Relaxed structures from a DFT study of CH2 adsorbed on Mo(110)

They can include metastable forms and reference structures, such as a clean host or a free molecule. Learned potentials proposed many of the starting structures, and made any amorphous part.

A slab (CH2Mo64), relaxed in rev-vdW-DF2 with the first 32 atoms held:
67
Lattice="10.9074 0 0 -3.6358 10.2836 0 0 0 22.5" pbc="T T F"
Mo 0 0 6
Mo 2.727 0 6
Mo 5.454 0 6
Mo 8.181 0 6
Mo -0.909 2.571 6
Mo 1.818 2.571 6
Mo 4.545 2.571 6
Mo 7.272 2.571 6
Mo -1.818 5.142 6
Mo 0.909 5.142 6
Mo 3.636 5.142 6
Mo 6.363 5.142 6
Mo -2.727 7.713 6
Mo 0 7.713 6
Mo 2.727 7.713 6
Mo 5.454 7.713 6
Mo 0.909 1.285 8.226
Mo 3.636 1.285 8.226
Mo 6.363 1.285 8.226
Mo 9.089 1.285 8.226
Mo 0 3.856 8.226
Mo 2.727 3.856 8.226
Mo 5.454 3.856 8.226
Mo 8.181 3.856 8.226
Mo -0.909 6.427 8.226
Mo 1.818 6.427 8.226
Mo 4.545 6.427 8.226
Mo 7.272 6.427 8.226
Mo -1.818 8.998 8.226
Mo 0.909 8.998 8.226
Mo 3.636 8.998 8.226
Mo 6.363 8.998 8.226
Mo 6.381 5.165 10.435
Mo -0.921 10.26 10.434
Mo 5.449 0.001 10.472
Mo 8.17 0.009 10.469
Mo 10.901 0.003 10.465
Mo -0.907 2.573 10.46
Mo 1.826 2.569 10.471
Mo 4.545 2.576 10.453
Mo 7.266 2.577 10.478
Mo -1.81 5.143 10.463
Mo 0.922 5.138 10.469
Mo 3.647 5.142 10.474
Mo -2.723 7.716 10.464
Mo 0.005 7.708 10.463
Mo 2.728 7.713 10.461
Mo 5.452 7.718 10.465
Mo 0.9 1.285 12.589
Mo 3.619 1.275 12.612
Mo 6.398 1.286 12.648
Mo 9.073 1.303 12.608
Mo 0.023 3.846 12.604
Mo 5.489 3.881 12.63
Mo 8.195 3.855 12.604
Mo -0.904 6.426 12.598
Mo 1.834 6.415 12.604
Mo 4.542 6.431 12.595
Mo 7.266 6.419 12.593
Mo -1.812 8.996 12.59
Mo 0.914 9.001 12.596
Mo 3.62 9.019 12.605
Mo 6.364 8.995 12.595
Mo 2.732 3.851 12.661
C 4.342 2.726 14.059
H 4.177 1.677 14.513
H 4.508 3.308 14.985

A slab (CH2Mo64), relaxed in rev-vdW-DF2 with the first 32 atoms held:
67
Lattice="10.9074 0 0 -3.6358 10.2836 0 0 0 22.5" pbc="T T F"
Mo 0 0 6
Mo 2.727 0 6
Mo 5.454 0 6
Mo 8.181 0 6
Mo -0.909 2.571 6
Mo 1.818 2.571 6
Mo 4.545 2.571 6
Mo 7.272 2.571 6
Mo -1.818 5.142 6
Mo 0.909 5.142 6
Mo 3.636 5.142 6
Mo 6.363 5.142 6
Mo -2.727 7.713 6
Mo 0 7.713 6
Mo 2.727 7.713 6
Mo 5.454 7.713 6
Mo 0.909 1.285 8.226
Mo 3.636 1.285 8.226
Mo 6.363 1.285 8.226
Mo 9.089 1.285 8.226
Mo 0 3.856 8.226
Mo 2.727 3.856 8.226
Mo 5.454 3.856 8.226
Mo 8.181 3.856 8.226
Mo -0.909 6.427 8.226
Mo 1.818 6.427 8.226
Mo 4.545 6.427 8.226
Mo 7.272 6.427 8.226
Mo -1.818 8.998 8.226
Mo 0.909 8.998 8.226
Mo 3.636 8.998 8.226
Mo 6.363 8.998 8.226
Mo 7.258 2.552 10.442
Mo -1.818 5.142 10.447
Mo 0.014 7.732 10.442
Mo 0 0 10.46
Mo 2.723 0.006 10.464
Mo 5.454 0 10.465
Mo 1.807 2.579 10.469
Mo 4.537 2.572 10.464
Mo 9.993 2.574 10.473
Mo 0.904 5.146 10.473
Mo 3.636 5.142 10.46
Mo 6.367 5.138 10.473
Mo -2.721 7.71 10.473
Mo 2.734 7.711 10.464
Mo 5.465 7.705 10.469
Mo 4.549 10.277 10.464
Mo 0.89 1.304 12.606
Mo 3.633 1.287 12.598
Mo 6.364 1.288 12.592
Mo 9.097 1.274 12.595
Mo 8.157 3.824 12.618
Mo -0.005 3.859 12.648
Mo 2.703 3.868 12.605
Mo 5.44 3.859 12.595
Mo 1.831 6.425 12.595
Mo 4.568 6.416 12.606
Mo 7.276 6.423 12.648
Mo -0.886 6.459 12.618
Mo -1.825 9.01 12.595
Mo 0.907 8.996 12.592
Mo 3.638 8.996 12.598
Mo 6.381 8.98 12.605
C -1.816 5.141 14.042
H -1.314 5.857 14.743
H 8.594 4.432 14.753

A slab (CH2Mo64), relaxed in rev-vdW-DF2 with the first 32 atoms held:
67
Lattice="10.9074 0 0 -3.6358 10.2836 0 0 0 22.5" pbc="T T F"
Mo 0 0 6
Mo 2.727 0 6
Mo 5.454 0 6
Mo 8.181 0 6
Mo -0.909 2.571 6
Mo 1.818 2.571 6
Mo 4.545 2.571 6
Mo 7.272 2.571 6
Mo -1.818 5.142 6
Mo 0.909 5.142 6
Mo 3.636 5.142 6
Mo 6.363 5.142 6
Mo -2.727 7.713 6
Mo 0 7.713 6
Mo 2.727 7.713 6
Mo 5.454 7.713 6
Mo 0.909 1.285 8.226
Mo 3.636 1.285 8.226
Mo 6.363 1.285 8.226
Mo 9.089 1.285 8.226
Mo 0 3.856 8.226
Mo 2.727 3.856 8.226
Mo 5.454 3.856 8.226
Mo 8.181 3.856 8.226
Mo -0.909 6.427 8.226
Mo 1.818 6.427 8.226
Mo 4.545 6.427 8.226
Mo 7.272 6.427 8.226
Mo -1.818 8.998 8.226
Mo 0.909 8.998 8.226
Mo 3.636 8.998 8.226
Mo 6.363 8.998 8.226
Mo 0.906 5.165 10.44
Mo 4.522 10.279 10.441
Mo 5.45 0 10.458
Mo 10.894 0.001 10.475
Mo -0.907 2.57 10.48
Mo 1.812 2.583 10.475
Mo 4.544 2.568 10.459
Mo 7.275 2.563 10.47
Mo -1.809 5.142 10.47
Mo 3.635 5.141 10.468
Mo 6.365 5.14 10.459
Mo -2.725 7.714 10.459
Mo -0.001 7.716 10.458
Mo 2.727 7.713 10.466
Mo 5.454 7.713 10.468
Mo -0.906 10.282 10.455
Mo 0.978 1.237 12.637
Mo 3.64 1.29 12.608
Mo 6.376 1.289 12.604
Mo 2.741 3.857 12.591
Mo 5.46 3.856 12.605
Mo 8.121 3.898 12.603
Mo -0.908 6.414 12.604
Mo 1.8 6.415 12.594
Mo 4.536 6.434 12.6
Mo 7.274 6.422 12.605
Mo -1.821 8.992 12.608
Mo 0.91 8.998 12.589
Mo 3.642 9.02 12.594
Mo 6.367 8.985 12.591
Mo 9.08 1.287 12.653
Mo -0.004 3.866 12.653
C -0.401 2.213 14.057
H 0.473 1.597 14.522
H -0.902 2.563 14.974
